Relaxed crystal structures

TiW2O6 (P-1), relaxed in r2SCAN+U:
{"group": "P-1", "cell": {"a": 6.1, "b": 7.376, "c": 10.517, "alpha": 106.86, "beta": 90.11, "gamma": 114.42}, "sites": [["Ti", "2i", 0.2339, 0.0012, 0.0033], ["Ti", "2i", 0.2661, 0.5282, 0.9974], ["W", "2i", 0.0707, 0.1593, 0.3324], ["W", "2i", 0.0922, 0.6671, 0.3269], ["W", "2i", 0.4062, 0.8266, 0.6697], ["W", "2i", 0.4278, 0.336, 0.6673], ["O", "2i", 0.0363, 0.5647, 0.1258], ["O", "2i", 0.0721, 0.1372, 0.669], ["O", "2i", 0.0942, 0.188, 0.9985], ["O", "2i", 0.1369, 0.7647, 0.5247], ["O", "2i", 0.2035, 0.9047, 0.8104], ["O", "2i", 0.2204, 0.4536, 0.3324], ["O", "2i", 0.2627, 0.5304, 0.6709], ["O", "2i", 0.2999, 0.1003, 0.2007], ["O", "2i", 0.3698, 0.236, 0.4679], ["O", "2i", 0.4003, 0.8001, 0.9982], ["O", "2i", 0.4436, 0.8771, 0.3297], ["O", "2i", 0.4735, 0.4382, 0.8722]]}

CrWO4 (C2/m), relaxed in HSE06:
{"group": "C2/m", "cell": {"a": 9.272, "b": 5.789, "c": 4.647, "beta": 92.04}, "sites": [["W", "4g", 0, 0.7279, 0], ["Cr", "4i", 0.2408, 0, 0.5097], ["O", "8j", 0.1464, 0.2554, 0.2952], ["O", "4i", 0.3881, 0, 0.2154], ["O", "4i", 0.0936, 0, 0.809]]}

Fe2WO6 (R3m), relaxed in r2SCAN+U:
{"group": "R3m", "cell": {"a": 6.662, "c": 19.376}, "sites": [["Fe", "3a", 0, 0, 0], ["Fe", "9b", 0.4994, 0.5006, -0.0002], ["W", "3a", 0, 0, 0.1936], ["W", "3a", 0, 0, 0.8039], ["O", "3a", 0, 0, 0.1022], ["O", "3a", 0, 0, 0.896], ["O", "3a", 0, 0, 0.6587], ["O", "9b", 0.5228, 0.4772, 0.1037], ["O", "9b", 0.4751, 0.5249, 0.8963], ["O", "9b", 0.1671, 0.8329, 0.0036]]}
